Relaxed crystal structures

Mg7Hg8SnO16 (C2/m), relaxed in r2SCANh:
{"group": "C2/m", "cell": {"a": 11.094, "b": 12.736, "c": 7.293, "beta": 122.58}, "sites": [["Mg", "2a", 0, 0, 0], ["Mg", "4g", 0, 0.2452, 0], ["Mg", "8j", 0.2439, 0.1256, 0.9899], ["Hg", "2c", 0, 0, 0.5], ["Hg", "2d", 0, 0.5, 0.5], ["Hg", "4h", 0, 0.2528, 0.5], ["Hg", "8j", 0.2459, 0.375, 0.5136], ["Sn", "2b", 0, 0.5, 0], ["O", "4i", 0.0953, 0, 0.8176], ["O", "4i", 0.3749, 0, 0.1105], ["O", "8j", 0.1064, 0.2506, 0.8252], ["O", "8j", 0.1399, 0.3717, 0.1877], ["O", "8j", 0.1435, 0.1243, 0.165]]}

PbMg7Hg8O16 (C2/m), relaxed in r2SCANh:
{"group": "C2/m", "cell": {"a": 11.349, "b": 13.066, "c": 7.104, "beta": 121.66}, "sites": [["Pb", "2a", 0, 0, 0], ["Mg", "2b", 0, 0.5, 0], ["Mg", "4g", 0, 0.2547, 0], ["Mg", "8j", 0.241, 0.3719, 0.9966], ["Hg", "2c", 0, 0, 0.5], ["Hg", "2d", 0, 0.5, 0.5], ["Hg", "4h", 0, 0.2466, 0.5], ["Hg", "8j", 0.2399, 0.3702, 0.4869], ["O", "4i", 0.1352, 0, 0.8198], ["O", "4i", 0.3908, 0, 0.175], ["O", "8j", 0.106, 0.2461, 0.827], ["O", "8j", 0.134, 0.3772, 0.163], ["O", "8j", 0.1594, 0.1436, 0.1886]]}

PbMg7Hg8O16 (C2/m), relaxed in PBEsol:
{"group": "C2/m", "cell": {"a": 11.352, "b": 13.079, "c": 7.107, "beta": 121.76}, "sites": [["Pb", "2a", 0, 0, 0], ["Mg", "2b", 0, 0.5, 0], ["Mg", "4g", 0, 0.2541, 0], ["Mg", "8j", 0.2412, 0.3719, 0.9963], ["Hg", "2c", 0, 0, 0.5], ["Hg", "2d", 0, 0.5, 0.5], ["Hg", "4h", 0, 0.2464, 0.5], ["Hg", "8j", 0.2398, 0.3699, 0.4868], ["O", "4i", 0.1342, 0, 0.8211], ["O", "4i", 0.3904, 0, 0.1739], ["O", "8j", 0.1063, 0.2459, 0.828], ["O", "8j", 0.1339, 0.377, 0.1621], ["O", "8j", 0.1587, 0.1427, 0.1876]]}

Mg7Hg8RhO16 (C2/m), relaxed in r2SCANh:
{"group": "C2/m", "cell": {"a": 11.013, "b": 12.652, "c": 7.1, "beta": 121.81}, "sites": [["Mg", "2a", 0, 0, 0], ["Mg", "4g", 0, 0.2485, 0], ["Mg", "8j", 0.2482, 0.1255, 0.9992], ["Hg", "2c", 0, 0, 0.5], ["Hg", "2d", 0, 0.5, 0.5], ["Hg", "4h", 0, 0.2498, 0.5], ["Hg", "8j", 0.2462, 0.3772, 0.4993], ["Rh", "2b", 0, 0.5, 0], ["O", "4i", 0.1077, 0, 0.8274], ["O", "4i", 0.3906, 0, 0.1595], ["O", "8j", 0.1086, 0.25, 0.8281], ["O", "8j", 0.1379, 0.3777, 0.168], ["O", "8j", 0.1424, 0.1256, 0.1726]]}

CaMg7Hg8O16 (C2/m), relaxed in r2SCANh:
{"group": "C2/m", "cell": {"a": 11.227, "b": 12.954, "c": 7.085, "beta": 121.77}, "sites": [["Ca", "2a", 0, 0, 0], ["Mg", "2b", 0, 0.5, 0], ["Mg", "4g", 0, 0.253, 0], ["Mg", "8j", 0.2447, 0.3732, 0.9982], ["Hg", "2c", 0, 0, 0.5], ["Hg", "2d", 0, 0.5, 0.5], ["Hg", "4h", 0, 0.2483, 0.5], ["Hg", "8j", 0.2445, 0.3724, 0.4929], ["O", "4i", 0.1241, 0, 0.8242], ["O", "4i", 0.3912, 0, 0.1737], ["O", "8j", 0.1073, 0.248, 0.8273], ["O", "8j", 0.1371, 0.3763, 0.1672], ["O", "8j", 0.1514, 0.1359, 0.1812]]}

Mg7Hg8ZnO16 (C2/m), relaxed in r2SCANh:
{"group": "C2/m", "cell": {"a": 11.063, "b": 12.775, "c": 7.043, "beta": 121.54}, "sites": [["Mg", "2a", 0, 0, 0], ["Mg", "4g", 0, 0.2499, 0], ["Mg", "8j", 0.2498, 0.1251, 0.9997], ["Hg", "2c", 0, 0, 0.5], ["Hg", "2d", 0, 0.5, 0.5], ["Hg", "4h", 0, 0.2501, 0.5], ["Hg", "8j", 0.2497, 0.1251, 0.4993], ["Zn", "2b", 0, 0.5, 0], ["O", "4i", 0.1092, 0, 0.8277], ["O", "4i", 0.3892, 0, 0.1721], ["O", "8j", 0.1093, 0.2501, 0.8278], ["O", "8j", 0.1405, 0.1248, 0.1716], ["O", "8j", 0.1415, 0.374, 0.1728]]}

Mg7Hg8NiO16 (C2/m), relaxed in r2SCANh:
{"group": "C2/m", "cell": {"a": 11.022, "b": 12.781, "c": 7.052, "beta": 121.82}, "sites": [["Mg", "2a", 0, 0, 0], ["Mg", "4g", 0, 0.2502, 0], ["Mg", "8j", 0.2493, 0.3752, 0.9998], ["Hg", "2c", 0, 0, 0.5], ["Hg", "2d", 0, 0.5, 0.5], ["Hg", "4h", 0, 0.2497, 0.5], ["Hg", "8j", 0.249, 0.3756, 0.4989], ["Ni", "2b", 0, 0.5, 0], ["O", "4i", 0.1087, 0, 0.8282], ["O", "4i", 0.3925, 0, 0.1712], ["O", "8j", 0.1088, 0.2497, 0.8281], ["O", "8j", 0.1401, 0.3759, 0.1704], ["O", "8j", 0.142, 0.1251, 0.1726]]}

CuMg7Hg8O16 (C2/m), relaxed in r2SCANh:
{"group": "C2/m", "cell": {"a": 11.147, "b": 12.681, "c": 6.954, "beta": 120.56}, "sites": [["Cu", "2a", 0, 0, 0], ["Mg", "2b", 0, 0.5, 0], ["Mg", "4g", 0, 0.248, 0], ["Mg", "8j", 0.2487, 0.3755, 0.0036], ["Hg", "2c", 0, 0, 0.5], ["Hg", "2d", 0, 0.5, 0.5], ["Hg", "4h", 0, 0.2502, 0.5], ["Hg", "8j", 0.2484, 0.1235, 0.496], ["O", "4i", 0.127, 0, 0.8215], ["O", "4i", 0.3899, 0, 0.1719], ["O", "8j", 0.1131, 0.25, 0.8283], ["O", "8j", 0.1344, 0.12, 0.1659], ["O", "8j", 0.136, 0.3723, 0.1758]]}

Mg7Hg8AlO16 (C2/m), relaxed in r2SCANh:
{"group": "C2/m", "cell": {"a": 10.918, "b": 12.601, "c": 7.014, "beta": 121.13}, "sites": [["Mg", "2a", 0, 0, 0], ["Mg", "4g", 0, 0.2503, 0], ["Mg", "8j", 0.2493, 0.375, 0.9996], ["Hg", "2c", 0, 0, 0.5], ["Hg", "2d", 0, 0.5, 0.5], ["Hg", "4h", 0, 0.2492, 0.5], ["Hg", "8j", 0.2461, 0.3769, 0.4956], ["Al", "2b", 0, 0.5, 0], ["O", "4i", 0.1112, 0, 0.8302], ["O", "4i", 0.4028, 0, 0.167], ["O", "8j", 0.1106, 0.2497, 0.8295], ["O", "8j", 0.1311, 0.3851, 0.1631], ["O", "8j", 0.1425, 0.1261, 0.1748]]}

CaMg7Hg8O16 (C2/m), relaxed in PBEsol:
{"group": "C2/m", "cell": {"a": 11.243, "b": 12.971, "c": 7.084, "beta": 121.9}, "sites": [["Ca", "2a", 0, 0, 0], ["Mg", "2b", 0, 0.5, 0], ["Mg", "4g", 0, 0.2527, 0], ["Mg", "8j", 0.245, 0.3732, 0.9983], ["Hg", "2c", 0, 0, 0.5], ["Hg", "2d", 0, 0.5, 0.5], ["Hg", "4h", 0, 0.2482, 0.5], ["Hg", "8j", 0.2446, 0.3723, 0.4934], ["O", "4i", 0.1237, 0, 0.8253], ["O", "4i", 0.3909, 0, 0.1726], ["O", "8j", 0.1076, 0.2479, 0.8284], ["O", "8j", 0.1371, 0.3762, 0.1666], ["O", "8j", 0.1508, 0.1354, 0.1797]]}
